Relaxed surfaces of BeCN2 (I-42d)

Miller indices refer to the conventional cell with roughly a = 7.6 Å, c = 4.9 Å. A slab's termination, or an adsorbate's site, needn't be the most stable one. Unless it was free, the lattice is the bulk crystal's, which may come from another functional.

A (110) slab (8 Be, 8 C and 16 N atoms), relaxed in r2SCAN:
32
Lattice="5.0525 0 0 2.5263 5.4608 0 0 0 22.9561" pbc="T T F"
N 3.289 1.447 6.838
C 4.433 1.707 6.97
N 5.633 2.059 7.115
N 4.365 4.671 7.398
Be 5.711 3.649 7.471
Be 1.883 1.061 7.554
C 3.221 4.363 7.698
N 2.089 4.172 8.105
N 1.943 1.208 9.409
C 3.093 0.998 9.745
Be 6.953 4.406 9.858
N 4.248 0.69 10.007
N 5.537 3.422 10.16
Be 5.641 1.633 10.358
C 4.399 3.752 10.462
N 3.261 3.993 10.826
N 0.735 1.468 12.13
C 1.872 1.709 12.495
Be 3.114 3.828 12.598
N 3.011 2.039 12.796
N 6.774 4.77 12.949
Be 4.427 1.054 13.098
C 5.619 4.462 13.211
N 4.469 4.252 13.547
N 4.615 1.289 14.851
C 0.695 1.098 15.258
Be 4.409 4.4 15.402
Be 3.184 1.812 15.485
N 1.838 0.79 15.558
N 3.107 3.401 15.841
C 1.907 3.753 15.987
N 5.816 4.014 16.118

A (310) slab (20 Be, 20 C and 40 N atoms), relaxed in r2SCAN:
80
Lattice="5.0525 0 0 2.5263 12.2107 0 0 0 25.1792" pbc="T T F"
N 1.996 4.487 6.851
N 5.614 10.235 7.045
C 5.911 4.489 7.202
Be 3.367 3.716 7.256
Be 7.012 9.618 7.434
C 4.483 10.317 7.407
N 4.732 4.562 7.615
N 3.233 2.156 7.712
C 2.026 1.815 7.813
N 3.316 10.449 7.822
N 0.882 1.541 7.897
N 1.911 7.972 7.937
C 3.048 7.581 8.193
N 4.157 7.186 8.46
Be 4.478 1.513 8.602
Be 4.422 5.51 8.937
Be 5.66 7.655 9.024
Be 3.179 11.159 9.407
N 6.825 12.139 9.381
N 3.007 4.878 9.819
C 5.682 11.971 9.765
C 1.929 5.415 9.857
N 5.878 5.982 9.971
N 4.479 2.606 10.236
N 5.669 8.907 10.201
N 4.539 11.893 10.194
C 6.821 9.29 10.388
N 2.916 9.67 10.454
C 0.574 2.532 10.621
Be 3.099 3.33 10.88
N 1.731 2.336 10.978
Be 4.307 9.035 11.209
Be 1.865 0.703 11.638
N 4.231 7.315 11.744
Be 5.64 6.351 11.791
C 3.081 7.155 12.105
N 0.5 0.044 12.518
C 4.396 0.444 12.543
N 3.243 4.079 12.491
N 1.924 7.143 12.487
C 4.396 4.44 12.637
N 3.243 0.805 12.688
N 5.552 4.84 12.662
N 4.45 9.952 12.693
C 5.608 9.94 13.074
N 6.757 9.78 13.435
Be 3.114 10.744 13.388
Be 1.865 4.181 13.542
Be 1.781 8.06 13.971
N 1.731 2.548 14.201
Be 3.099 1.554 14.299
C 0.574 2.352 14.558
N 5.442 7.425 14.726
C 4.295 7.805 14.791
N 4.479 2.278 14.943
N 2.012 5.202 14.985
N 3.143 8.188 14.978
N 3.352 11.113 15.208
C 4.455 11.68 15.322
N 3.007 0.006 15.36
C 3.156 5.124 15.414
N 4.298 4.956 15.798
Be 5.706 5.936 15.773
Be 3.134 9.44 16.155
Be 6.948 11.585 16.242
Be 4.478 3.372 16.577
N 6.684 9.909 16.719
C 5.574 9.514 16.987
N 4.438 9.123 17.242
N 0.882 3.343 17.282
C 2.026 3.07 17.366
N 5.842 6.646 17.357
N 3.233 2.729 17.467
N 4.732 0.322 17.564
Be 4.485 7.477 17.746
C 1.957 6.779 17.772
Be 3.367 1.168 17.923
C 0.859 0.395 17.978
N 3.088 6.86 18.134
N 1.996 0.397 18.328

A (110) slab (12 Be, 12 C and 24 N atoms), relaxed in r2SCAN with the first 18 atoms held:
48
Lattice="5.0525 0 0 2.5263 5.4608 0 0 0 28.4169" pbc="T T F"
N 3.272 3.995 10.785
N 0.746 1.466 12.171
C 1.895 1.706 12.502
Be 3.158 3.809 12.556
N 3.043 2.038 12.742
N 6.833 4.768 12.944
Be 4.421 1.078 13.13
C 5.684 4.437 13.184
N 4.535 4.197 13.516
N 4.535 1.264 14.901
C 0.632 1.024 15.233
Be 4.421 4.382 15.287
N 1.78 0.693 15.473
N 3.043 3.423 15.675
Be 3.158 1.652 15.86
C 1.895 3.755 15.915
N 5.799 3.995 16.246
N 3.272 1.466 17.632
N 3.294 1.451 6.857
C 4.439 1.709 6.984
N 5.64 2.059 7.123
N 4.37 4.674 7.4
Be 5.714 3.652 7.465
Be 1.888 1.064 7.57
C 3.223 4.367 7.692
N 2.088 4.182 8.092
N 1.951 1.204 9.427
C 3.104 0.998 9.759
Be 6.961 4.41 9.844
N 4.26 0.691 10.016
N 5.559 3.417 10.168
Be 5.653 1.625 10.386
C 4.414 3.751 10.438
C 4.414 1.709 17.979
Be 5.653 3.836 18.031
N 5.559 2.044 18.249
N 4.26 4.77 18.401
Be 1.909 1.051 18.573
C 3.104 4.463 18.657
N 7.004 4.257 18.99
N 2.088 1.279 20.325
C 3.223 1.093 20.725
Be 6.94 4.397 20.847
N 4.37 0.787 21.017
Be 5.714 1.809 20.952
N 5.64 3.402 21.293
C 4.439 3.752 21.433
N 3.294 4.01 21.56
